Relaxed structures: Sr3InO

One point defect at a time was put into Sr3InO: O vacancy; Sr vacancy. The perfect cell has 40 atoms. Its lattice was held, and the atoms relaxed.

Sr3InO (Pm-3m), relaxed in r2SCAN+D4:
{"group": "Pm-3m", "cell": {"a": 5.188}, "sites": [["In", "1a", 0, 0, 0], ["O", "1b", 0.5, 0.5, 0.5], ["Sr", "3c", 0, 0.5, 0.5]]}

A neutral O vacancy in Sr3InO (Pm-3m), 40-atom cell, relaxed in r2SCAN:
{"group": "Pm-3m", "cell": {"a": 10.402}, "sites": [["In", "8g", 0.2488, 0.2488, 0.2488], ["O", "1b", 0.5, 0.5, 0.5], ["O", "3c", 0, 0.5, 0.5], ["O", "3d", 0, 0, 0.5], ["Sr", "6e", 0, 0, 0.2646], ["Sr", "6f", 0.2507, 0.5, 0.5], ["Sr", "12h", 0, 0.2531, 0.5]]}

A neutral O vacancy in Sr3InO (Pm-3m), 40-atom cell, relaxed in PBEsol:
{"group": "Pm-3m", "cell": {"a": 10.288}, "sites": [["In", "8g", 0.2488, 0.2488, 0.2488], ["O", "1b", 0.5, 0.5, 0.5], ["O", "3c", 0, 0.5, 0.5], ["O", "3d", 0, 0, 0.5], ["Sr", "6e", 0, 0, 0.2639], ["Sr", "6f", 0.2508, 0.5, 0.5], ["Sr", "12h", 0, 0.253, 0.5]]}

A neutral O vacancy in Sr3InO (Pm-3m), 40-atom cell, relaxed in r2SCAN+D4:
{"group": "Pm-3m", "cell": {"a": 10.375}, "sites": [["In", "8g", 0.2489, 0.2489, 0.2489], ["O", "1b", 0.5, 0.5, 0.5], ["O", "3c", 0, 0.5, 0.5], ["O", "3d", 0, 0, 0.5], ["Sr", "6e", 0, 0, 0.2641], ["Sr", "6f", 0.2507, 0.5, 0.5], ["Sr", "12h", 0, 0.2529, 0.5]]}

A neutral Sr vacancy in Sr3InO (Pm-3m), 40-atom cell, relaxed in r2SCAN:
{"group": "P4/mmm", "cell": {"a": 10.402, "c": 10.402}, "sites": [["In", "4j", 0.2567, 0.2567, 0], ["In", "4k", 0.2492, 0.2492, 0.5], ["O", "2g", 0, 0, 0.2667], ["O", "2h", 0.5, 0.5, 0.2509], ["O", "4i", 0, 0.5, 0.2478], ["Sr", "1b", 0, 0, 0.5], ["Sr", "1c", 0.5, 0.5, 0], ["Sr", "1d", 0.5, 0.5, 0.5], ["Sr", "2e", 0, 0.5, 0.5], ["Sr", "2f", 0, 0.5, 0], ["Sr", "8s", 0, 0.2401, 0.2346], ["Sr", "8t", 0.2471, 0.5, 0.2519]]}

A neutral Sr vacancy in Sr3InO (Pm-3m), 40-atom cell, relaxed in PBEsol:
{"group": "P4/mmm", "cell": {"a": 10.288, "c": 10.288}, "sites": [["In", "4j", 0.2574, 0.2574, 0], ["In", "4k", 0.2486, 0.2486, 0.5], ["O", "2g", 0, 0, 0.2658], ["O", "2h", 0.5, 0.5, 0.2514], ["O", "4i", 0, 0.5, 0.2479], ["Sr", "1b", 0, 0, 0.5], ["Sr", "1c", 0.5, 0.5, 0], ["Sr", "1d", 0.5, 0.5, 0.5], ["Sr", "2e", 0, 0.5, 0.5], ["Sr", "2f", 0, 0.5, 0], ["Sr", "8s", 0, 0.2404, 0.2341], ["Sr", "8t", 0.2474, 0.5, 0.2521]]}

A neutral Sr vacancy in Sr3InO (Pm-3m), 40-atom cell, relaxed in r2SCAN+D4:
{"group": "P4/mmm", "cell": {"a": 10.375, "c": 10.375}, "sites": [["In", "4j", 0.2568, 0.2568, 0], ["In", "4k", 0.2492, 0.2492, 0.5], ["O", "2g", 0, 0, 0.2663], ["O", "2h", 0.5, 0.5, 0.251], ["O", "4i", 0, 0.5, 0.2479], ["Sr", "1b", 0, 0, 0.5], ["Sr", "1c", 0.5, 0.5, 0], ["Sr", "1d", 0.5, 0.5, 0.5], ["Sr", "2e", 0, 0.5, 0.5], ["Sr", "2f", 0, 0.5, 0], ["Sr", "8s", 0, 0.2401, 0.2344], ["Sr", "8t", 0.2472, 0.5, 0.2519]]}
